Relaxed structures: LiAlF4

Films of LiAlF4 with (110) faces were cut to different thicknesses. Each has the bulk's composition, and bare surfaces. The in-plane lattice was held at the bulk's, and all atoms relaxed.

LiAlF4 (P-43m), relaxed in PBEsol (Quantum ESPRESSO):
{"group": "P-43m", "cell": {"a": 4.146}, "sites": [["Al", "1a", 0, 0, 0], ["F", "4e", 0.2365, 0.2365, 0.2365], ["Li", "1b", 0.5, 0.5, 0.5]]}

The (110) surface of LiAlF4 (P-43m), 5.9 Å film, relaxed in PBEsol (Quantum ESPRESSO):
12
Lattice="4.146 0 0 0 5.8633 0 0 0 18.6953" pbc="T T F"
F 3.189 2.932 6.414
Al 0.025 2.932 7.748
F 1.007 1.542 7.864
F 1.007 4.322 7.864
Li 1.894 0 8.231
F 3.244 2.932 9.199
F 3.244 0 9.496
Li 1.894 2.932 10.464
F 1.007 1.39 10.831
F 1.007 4.473 10.831
Al 0.025 0 10.947
F 3.189 0 12.281

The (110) surface of LiAlF4 (P-43m), 8.8 Å film, relaxed in PBEsol (Quantum ESPRESSO):
18
Lattice="4.146 0 0 0 5.8633 0 0 0 21.6207" pbc="T T F"
F 3.15 2.932 6.513
Al 0.012 2.932 7.835
F 0.968 1.52 7.871
F 0.968 4.344 7.871
Li 1.929 0 8.051
F 3.234 2.932 9.28
F 3.19 0 9.416
Al 0.015 0 10.81
F 1.027 1.363 10.81
Li 2.12 2.932 10.81
F 1.027 4.5 10.81
F 3.19 0 12.205
F 3.234 2.932 12.341
Li 1.929 0 13.57
F 0.968 1.52 13.75
F 0.968 4.344 13.75
Al 0.012 2.932 13.786
F 3.15 2.932 15.108

The (110) surface of LiAlF4 (P-43m), 11.7 Å film, relaxed in PBEsol (Quantum ESPRESSO):
24
Lattice="4.146 0 0 0 5.8633 0 0 0 24.5461" pbc="T T F"
F 3.159 2.932 6.474
Al 0.013 2.932 7.801
F 0.969 1.521 7.861
F 0.969 4.343 7.861
Li 1.92 0 8.092
F 3.224 2.932 9.24
F 3.181 0 9.459
Li 2.093 2.932 10.736
F 1.006 1.375 10.817
F 1.006 4.489 10.817
Al 0.009 0 10.855
F 3.183 0 12.243
F 3.183 2.932 12.303
F 1.006 1.557 13.729
Al 0.009 2.932 13.691
F 1.006 4.306 13.729
Li 2.093 0 13.81
F 3.181 2.932 15.087
F 3.224 0 15.307
Li 1.92 2.932 16.454
Al 0.013 0 16.745
F 0.969 1.411 16.685
F 0.969 4.452 16.685
F 3.159 0 18.072
